Relaxed surfaces of Ta3Pt (Pm-3n)

Miller indices refer to the conventional cell with roughly a = 5.2 Å. A slab's termination, or an adsorbate's site, needn't be the most stable one. Unless it was free, the lattice is the bulk crystal's, which may come from another functional.

A (211) slab (10 Pt and 30 Ta atoms), relaxed in r2SCAN:
40
Lattice="7.3029 0 0 0 8.9442 0 0 0 24.3868" pbc="T T F"
Ta 1.148 2.415 7.672
Ta 6.155 6.887 7.672
Ta 5.651 3.498 7.994
Ta 1.652 7.97 7.994
Pt 3.709 1.498 8.177
Pt 3.594 5.97 8.177
Ta 6.551 0.735 8.495
Ta 0.752 5.207 8.495
Ta 2.733 3.776 9.546
Ta 4.57 8.248 9.546
Ta 1.79 0.694 10.051
Ta 5.513 5.166 10.051
Pt 0.016 2.953 10.199
Pt 7.287 7.425 10.199
Ta 4.598 2.284 10.624
Ta 2.705 6.756 10.624
Ta 6.385 0.721 11.64
Ta 0.918 5.194 11.64
Pt 3.651 0 12.193
Ta 1.883 2.236 12.193
Pt 3.651 4.472 12.193
Ta 5.42 6.708 12.193
Ta 6.385 3.751 12.747
Ta 0.918 8.223 12.747
Ta 4.598 2.188 13.762
Ta 2.705 6.66 13.762
Pt 0.016 1.519 14.188
Pt 7.287 5.992 14.188
Ta 1.79 3.778 14.336
Ta 5.513 8.25 14.336
Ta 2.733 0.696 14.841
Ta 4.57 5.168 14.841
Ta 6.551 3.737 15.892
Ta 0.752 8.209 15.892
Pt 3.709 2.974 16.209
Pt 3.594 7.446 16.209
Ta 5.651 0.974 16.393
Ta 1.652 5.446 16.393
Ta 1.148 2.057 16.715
Ta 6.155 6.53 16.715

A (210) slab (20 Pt and 60 Ta atoms), relaxed in r2SCAN:
80
Lattice="5.1639 0 0 0 23.0938 0 0 0 26.4469" pbc="T T F"
Pt 0 22.98 7.815
Ta 0 4.748 8.231
Ta 0 16.285 8.254
Ta 2.582 0.635 8.446
Ta 2.582 11.941 8.605
Pt 2.582 3.487 8.66
Ta 2.582 6.319 8.684
Pt 2.582 14.979 8.683
Ta 2.582 17.824 8.698
Ta 1.322 9.268 8.798
Ta 3.842 9.268 8.798
Ta 1.31 20.753 8.797
Ta 3.854 20.753 8.797
Ta 0 2.363 9.176
Ta 0 13.923 9.186
Pt 0 6.992 9.65
Pt 0 18.513 9.662
Ta 0 11.541 10.167
Ta 0 0.068 10.391
Ta 2.582 1.67 10.846
Ta 1.286 4.627 10.908
Ta 3.878 4.627 10.908
Ta 2.582 13.192 10.86
Ta 1.289 16.164 10.93
Ta 3.875 16.164 10.93
Pt 2.582 21.957 10.928
Ta 2.582 7.513 10.959
Pt 2.582 10.384 11.043
Ta 2.582 19.05 10.957
Ta 0 9.262 11.531
Ta 0 20.813 11.544
Pt 0 13.821 12.009
Pt 0 2.336 12.057
Ta 0 6.902 12.602
Ta 0 18.457 12.62
Ta 2.582 2.914 13.147
Pt 2.582 5.773 13.223
Ta 1.289 11.559 13.219
Ta 3.875 11.559 13.219
Ta 2.582 14.431 13.16
Pt 2.582 17.32 13.223
Ta 1.289 23.082 13.228
Ta 3.875 23.082 13.228
Ta 2.582 8.633 13.3
Ta 2.582 20.21 13.287
Ta 0 4.645 13.845
Ta 0 16.184 13.826
Pt 0 9.21 14.39
Pt 0 20.82 14.438
Ta 0 2.285 14.916
Ta 0 13.828 14.903
Pt 2.582 1.163 15.404
Ta 2.582 4.033 15.488
Ta 1.286 6.919 15.539
Ta 3.878 6.919 15.539
Pt 2.582 12.684 15.519
Ta 2.582 15.591 15.49
Ta 1.289 18.477 15.517
Ta 3.875 18.477 15.517
Ta 2.582 9.877 15.601
Ta 2.582 21.449 15.587
Ta 0 11.479 16.056
Ta 0 0.006 16.28
Pt 0 4.555 16.797
Pt 0 16.127 16.785
Ta 0 9.184 17.271
Ta 0 20.718 17.261
Ta 1.322 2.279 17.649
Ta 3.842 2.279 17.649
Ta 1.31 13.888 17.65
Ta 3.854 13.888 17.65
Ta 2.582 16.817 17.748
Ta 2.582 5.228 17.763
Pt 2.582 8.06 17.787
Pt 2.582 19.662 17.764
Ta 2.582 22.7 17.842
Ta 2.582 10.912 18.001
Ta 0 6.799 18.216
Ta 0 18.356 18.193
Pt 0 11.66 18.632

A (100) slab (12 Pt and 36 Ta atoms), relaxed in r2SCAN:
48
Lattice="7.3029 0 0 0 7.3029 0 0 0 30.3918" pbc="T T F"
Ta 1.826 1.826 7.638
Pt 0.092 0.092 8.832
Ta 4.588 0.872 8.839
Ta 6.366 2.78 8.839
Pt 3.559 3.559 8.832
Ta 0.872 4.588 8.839
Ta 2.78 6.366 8.839
Ta 5.477 5.477 9.808
Ta 1.826 1.826 10.101
Ta 6.352 0.885 11.331
Ta 4.602 2.766 11.331
Ta 2.766 4.602 11.331
Ta 0.885 6.352 11.331
Pt 3.623 0.028 11.366
Pt 0.028 3.623 11.366
Ta 1.826 1.826 12.649
Ta 5.477 5.477 12.556
Ta 4.567 0.91 13.903
Ta 6.387 2.741 13.903
Pt 3.657 3.657 13.916
Ta 0.91 4.567 13.903
Ta 2.741 6.387 13.903
Pt 7.297 7.297 13.916
Ta 5.477 5.477 15.146
Ta 1.826 1.826 15.245
Pt 3.646 0.006 16.476
Ta 6.393 0.916 16.489
Ta 4.561 2.736 16.489
Pt 0.006 3.646 16.476
Ta 2.736 4.561 16.489
Ta 0.916 6.393 16.489
Ta 5.477 5.477 17.743
Ta 1.826 1.826 17.835
Pt 3.679 3.679 19.026
Pt 7.275 7.275 19.026
Ta 4.536 0.951 19.061
Ta 6.418 2.701 19.061
Ta 0.951 4.536 19.061
Ta 2.701 6.418 19.061
Ta 5.477 5.477 20.291
Ta 1.826 1.826 20.584
Ta 6.431 0.937 21.553
Ta 4.523 2.715 21.553
Pt 7.21 3.744 21.56
Ta 2.715 4.523 21.553
Ta 0.937 6.431 21.553
Pt 3.744 7.21 21.56
Ta 5.477 5.477 22.754

A (221) slab (24 Pt and 72 Ta atoms), relaxed in r2SCAN:
96
Lattice="11.5469 0 0 -4.6188 13.8563 0 0 0 25.2279" pbc="T T F"
Ta 1.03 11.327 7.592
Ta 10.009 0.849 7.711
Pt 3.496 12.627 7.777
Ta -1.391 12.815 8.128
Ta 0.885 6.009 8.295
Ta -1.511 9.903 8.34
Ta 6.511 2.804 8.443
Ta 4.147 9.905 8.362
Ta 0.522 2.775 8.464
Pt 9.206 3.216 8.49
Pt 6.973 10.008 8.611
Ta 5.618 0.013 8.82
Ta 3.335 7.01 8.872
Pt 1.167 0.344 9.116
Ta 3.675 2.259 9.111
Ta 1.259 9.144 9.129
Ta 8.22 5.75 9.187
Pt -1.131 7.419 9.243
Ta 5.877 12.584 9.191
Ta 8.019 0.769 9.666
Ta 5.714 7.662 9.656
Pt 2.396 4.518 9.876
Ta 5.275 4.643 9.943
Ta -0.573 4.599 10.027
Ta -2.807 11.473 10.063
Ta 2.912 11.466 10.058
Pt 0.052 11.496 10.168
Ta 10.379 1.517 10.52
Ta 8.062 8.426 10.494
Ta 3.481 0.205 10.813
Ta 8.017 3.747 10.896
Ta 1.201 7.14 10.883
Ta 5.724 10.646 10.927
Pt 5.777 1.945 10.998
Pt 3.487 8.879 10.964
Ta 1.18 2.292 11.294
Ta -1.158 9.239 11.331
Ta 4.028 6.158 11.694
Ta -4.049 13.091 11.725
Ta 1.747 13.103 11.726
Ta -1.743 6.146 11.75
Pt 6.904 6.194 11.786
Pt 4.6 13.07 11.784
Ta 3.494 3.075 12.115
Ta 1.167 9.968 12.206
Ta 8.101 1.729 12.604
Pt -1.139 3.467 12.606
Ta 1.184 5.153 12.575
Pt 8.067 10.39 12.622
Ta -1.173 12.127 12.624
Ta 5.744 8.703 12.652
Ta 5.761 3.889 13.022
Ta 3.434 10.781 13.113
Pt 2.328 0.786 13.444
Pt 0.024 7.662 13.442
Ta 5.181 0.753 13.502
Ta 10.977 0.765 13.503
Ta 2.9 7.698 13.534
Ta 8.672 7.71 13.478
Ta 8.086 4.617 13.897
Ta 5.748 11.564 13.934
Pt 1.151 11.911 14.23
Ta 1.204 3.21 14.3
Pt 3.441 4.977 14.264
Ta 5.727 6.716 14.345
Ta -1.089 10.11 14.332
Ta 3.447 13.652 14.415
Ta -1.133 5.431 14.734
Ta -3.451 12.339 14.708
Pt 6.876 2.36 15.06
Ta 4.016 2.391 15.17
Ta 9.735 2.384 15.165
Ta 7.501 9.257 15.201
Ta 1.653 9.213 15.285
Pt 4.532 9.339 15.352
Ta 1.214 6.194 15.572
Ta -1.091 13.087 15.562
Ta 1.051 1.272 16.036
Pt 8.059 6.438 15.985
Ta -1.292 8.106 16.04
Ta 5.669 4.712 16.099
Ta 3.253 11.597 16.116
Pt 5.762 13.512 16.112
Ta 3.593 6.846 16.355
Ta 1.31 13.844 16.408
Pt -0.045 3.848 16.617
Pt -2.278 10.64 16.738
Ta 0.417 11.053 16.785
Ta 6.406 11.082 16.764
Ta 2.781 3.951 16.866
Ta 8.439 3.953 16.888
Ta 6.043 7.847 16.932
Ta 8.319 1.042 17.099
Pt 3.432 1.229 17.451
Ta -3.081 13.007 17.517
Ta 5.898 2.53 17.636

A (210) slab (10 Pt and 30 Ta atoms), relaxed in r2SCAN with the first 16 atoms held:
40
Lattice="5.1639 0 0 0 11.5469 0 0 0 25.8696" pbc="T T F"
Ta 0 4.619 10.914
Pt 0 9.238 11.491
Ta 0 2.309 12.069
Pt 2.582 1.155 12.646
Ta 2.582 4.041 12.646
Ta 1.291 6.928 12.646
Ta 3.873 6.928 12.646
Ta 2.582 9.815 12.646
Ta 0 0 13.223
Pt 0 4.619 13.801
Ta 0 9.238 14.378
Ta 1.291 2.309 14.955
Ta 3.873 2.309 14.955
Ta 2.582 5.196 14.955
Pt 2.582 8.083 14.955
Ta 2.582 10.97 14.955
Ta 0 0.116 7.675
Ta 2.582 1.655 8.106
Ta 2.582 7.352 8.051
Pt 2.582 10.367 8.112
Ta 1.321 4.651 8.212
Ta 3.842 4.651 8.212
Ta 0 9.315 8.641
Pt 0 2.364 9.074
Ta 0 6.931 9.61
Ta 2.582 8.596 10.314
Ta 1.289 0.013 10.353
Ta 3.875 0.013 10.353
Ta 2.582 2.879 10.351
Pt 2.582 5.778 10.453
Ta 0 6.868 15.472
Pt 0 11.511 16.239
Ta 0 4.568 16.671
Ta 1.312 9.255 17.106
Ta 3.852 9.255 17.106
Ta 2.582 0.62 17.222
Pt 2.582 3.431 17.207
Ta 2.582 6.261 17.384
Ta 0 2.205 17.648
Pt 0 7.011 18.048

A (310) slab (28 Pt and 84 Ta atoms), relaxed in r2SCAN:
112
Lattice="10.3279 0 0 0 16.3298 0 0 0 26.3309" pbc="T T F"
Ta 1.194 13.82 7.79
Ta 3.97 13.82 7.79
Ta 2.582 16.29 7.849
Ta 7.746 0.401 7.972
Ta 5.484 4.581 8.093
Ta 10.007 4.581 8.093
Pt 7.746 3.114 8.293
Pt 2.582 3.241 8.4
Pt 0.009 11.394 8.553
Pt 5.155 11.394 8.553
Ta 0.08 2.113 8.657
Ta 5.084 2.113 8.657
Ta 2.582 5.947 8.736
Ta 7.746 6.141 8.742
Ta 1.308 8.968 9.245
Ta 3.856 8.968 9.245
Ta 6.466 8.976 9.227
Ta 9.026 8.976 9.227
Ta 2.582 11.805 9.356
Ta 7.746 11.821 9.378
Ta 0.042 15.962 9.414
Ta 5.122 15.962 9.414
Pt 0.046 6.612 9.803
Pt 5.118 6.612 9.803
Pt 7.746 14.708 9.823
Pt 2.582 14.645 10.076
Ta 2.582 1.116 10.216
Ta 7.746 1.235 10.297
Ta 5.202 13.517 10.347
Ta 10.29 13.517 10.347
Ta 1.29 4.084 10.736
Ta 3.874 4.084 10.736
Ta 6.448 4.112 10.708
Ta 9.044 4.112 10.708
Ta 2.582 6.939 11.11
Ta 7.746 6.955 11.172
Ta 5.176 11.034 11.194
Ta 10.316 11.034 11.194
Pt 5.179 1.635 11.477
Pt 10.313 1.635 11.477
Pt 2.582 9.806 11.597
Pt 7.746 9.791 11.567
Ta 7.746 12.609 11.915
Ta 0.007 8.595 12.01
Ta 5.157 8.595 12.01
Ta 2.582 12.608 11.969
Ta 1.29 15.52 12.34
Ta 3.874 15.52 12.34
Ta 6.453 15.513 12.309
Ta 9.039 15.513 12.309
Ta 2.582 2.06 12.688
Ta 7.746 2.082 12.733
Ta 5.184 6.108 12.719
Ta 10.308 6.108 12.719
Pt 2.582 4.906 13.133
Pt 7.746 4.892 13.198
Pt 0 13.064 13.165
Pt 5.164 13.064 13.165
Ta 0.02 3.69 13.612
Ta 5.144 3.69 13.612
Ta 2.582 7.716 13.598
Ta 7.746 7.738 13.643
Ta 1.289 10.614 14.022
Ta 3.875 10.614 14.022
Ta 6.454 10.607 13.991
Ta 9.038 10.607 13.991
Ta 5.171 1.203 14.32
Ta 10.321 1.203 14.32
Ta 2.582 13.518 14.416
Ta 7.746 13.519 14.362
Pt 7.746 16.321 14.734
Pt 2.582 0.007 14.764
Pt 0.015 8.163 14.854
Pt 5.149 8.163 14.854
Ta 0.012 15.094 15.137
Ta 5.152 15.094 15.137
Ta 2.582 2.843 15.159
Ta 7.746 2.859 15.22
Ta 1.284 5.686 15.622
Ta 3.88 5.686 15.622
Ta 6.454 5.713 15.594
Ta 9.038 5.713 15.594
Ta 2.582 8.563 16.034
Ta 0.038 12.611 15.984
Ta 5.126 12.611 15.984
Ta 7.746 8.682 16.114
Pt 7.746 11.483 16.254
Pt 5.21 3.186 16.527
Pt 10.281 3.186 16.527
Pt 2.582 11.42 16.508
Ta 5.206 10.165 16.916
Ta 10.285 10.165 16.916
Ta 2.582 14.307 16.953
Ta 7.746 14.323 16.975
Ta 1.302 0.822 17.104
Ta 3.862 0.822 17.104
Ta 6.472 0.83 17.086
Ta 9.019 0.83 17.086
Ta 2.582 3.657 17.589
Ta 7.746 3.851 17.595
Ta 5.244 7.685 17.674
Ta 10.248 7.685 17.674
Pt 5.173 14.733 17.778
Pt 10.319 14.733 17.778
Pt 7.746 6.557 17.931
Pt 2.582 6.684 18.038
Ta 0.32 5.217 18.238
Ta 4.843 5.217 18.238
Ta 2.582 9.396 18.359
Ta 7.746 9.837 18.482
Ta 6.358 12.308 18.541
Ta 9.134 12.308 18.541

A (311) slab (14 Pt and 42 Ta atoms), relaxed in r2SCAN with the first 21 atoms held:
56
Lattice="7.3029 0 0 3.6515 12.1105 0 0 0 25.7989" pbc="T T F"
Pt 7.303 6.606 10.953
Ta 2.739 5.78 11.342
Ta 9.129 8.808 11.342
Ta 10.041 11.835 11.342
Pt 7.303 11.01 11.732
Ta 1.826 1.101 12.121
Ta 8.216 4.129 12.121
Ta 4.564 10.184 12.121
Pt 3.651 3.303 12.51
Ta 6.39 2.477 12.899
Ta 5.477 5.505 12.899
Ta 6.39 8.532 12.899
Pt 3.651 7.707 13.289
Ta 4.564 0.826 13.678
Ta 8.216 6.881 13.678
Ta 9.129 9.909 13.678
Pt 0 0 14.067
Ta 1.826 2.202 14.456
Ta 2.739 5.23 14.456
Ta 6.39 11.285 14.456
Pt 7.303 4.404 14.846
Ta 5.563 10.92 7.634
Ta 1.136 2.026 7.703
Pt 3.709 0.923 8.028
Ta 5.59 3.102 8.202
Ta 6.55 0.338 8.316
Ta 6.193 6.502 8.44
Pt 3.66 5.46 8.808
Ta 8.072 4.69 8.978
Ta 9.057 7.568 8.984
Ta 8.36 10.754 9.092
Pt 3.696 9.883 9.326
Ta 6.49 9.085 9.715
Ta 2.721 3.081 9.765
Ta 5.469 12.093 9.816
Pt 7.331 2.196 10.277
Ta 5.536 4.364 10.513
Ta 4.598 1.424 10.562
Ta 4.538 7.516 10.552
Ta 4.56 3.538 15.247
Ta 4.585 9.606 15.201
Ta 5.541 6.662 15.278
Pt 7.332 8.841 15.517
Ta 6.437 1.895 16.017
Ta 2.709 7.918 15.994
Ta 9.146 11.09 16.156
Pt 3.638 1.092 16.287
Ta 1.004 0.227 16.727
Ta 1.752 3.424 16.791
Ta 8.074 6.319 16.797
Pt 3.63 5.548 17.004
Ta 6.164 4.535 17.348
Ta 6.512 10.652 17.441
Ta 5.633 7.911 17.592
Pt 3.705 9.893 17.715
Ta 8.432 8.917 18.078

A (320) slab (16 Pt and 48 Ta atoms), relaxed in r2SCAN with the first 24 atoms held:
64
Lattice="5.1639 0 0 0 18.6188 0 0 0 25.9997" pbc="T T F"
Pt 2.582 17.903 11.031
Ta 2.582 15.038 11.389
Pt 0 2.864 11.747
Ta 0 7.519 11.747
Ta 1.291 12.174 11.747
Ta 3.873 12.174 11.747
Ta 0 16.829 11.747
Ta 2.582 9.309 12.105
Pt 2.582 6.445 12.463
Ta 2.582 3.581 12.821
Ta 1.291 0.716 13.179
Ta 3.873 0.716 13.179
Ta 0 5.371 13.179
Pt 0 10.026 13.179
Ta 0 14.68 13.179
Ta 2.582 16.471 13.537
Pt 2.582 13.606 13.895
Ta 2.582 10.742 14.253
Ta 0 3.222 14.611
Ta 1.291 7.877 14.611
Ta 3.873 7.877 14.611
Ta 0 12.532 14.611
Pt 0 17.187 14.611
Ta 2.582 5.013 14.969
Ta 0 4.741 7.619
Ta 0 14.326 7.734
Ta 1.293 9.251 7.789
Ta 3.87 9.251 7.789
Pt 0 18.587 7.806
Ta 2.582 6.347 7.88
Pt 2.582 3.597 8.217
Ta 2.582 0.747 8.367
Pt 0 7.091 8.765
Ta 0 2.534 8.89
Ta 0 11.944 8.903
Ta 1.292 16.431 8.996
Ta 3.872 16.431 8.996
Ta 2.582 13.646 9.052
Pt 2.582 10.893 9.549
Ta 2.582 7.854 9.965
Ta 1.289 4.991 10.341
Ta 3.875 4.991 10.341
Ta 0 9.723 10.299
Ta 0 0.421 10.368
Pt 0 14.288 10.447
Ta 2.582 2.088 10.635
Pt 2.582 2.155 15.216
Ta 2.582 18.026 15.675
Ta 1.293 15.059 15.955
Ta 3.871 15.059 15.955
Ta 0 10.425 16.076
Ta 0 1.059 16.224
Pt 0 5.699 16.182
Ta 2.582 12.116 16.492
Pt 2.582 9.235 16.69
Ta 2.582 6.462 17.065
Ta 1.321 3.52 17.301
Ta 3.843 3.52 17.301
Ta 0 8.138 17.26
Pt 0 13.063 17.308
Ta 0 17.275 17.471
Ta 2.582 0.882 17.809
Pt 2.582 16.683 17.969
Ta 2.582 14.058 18.237
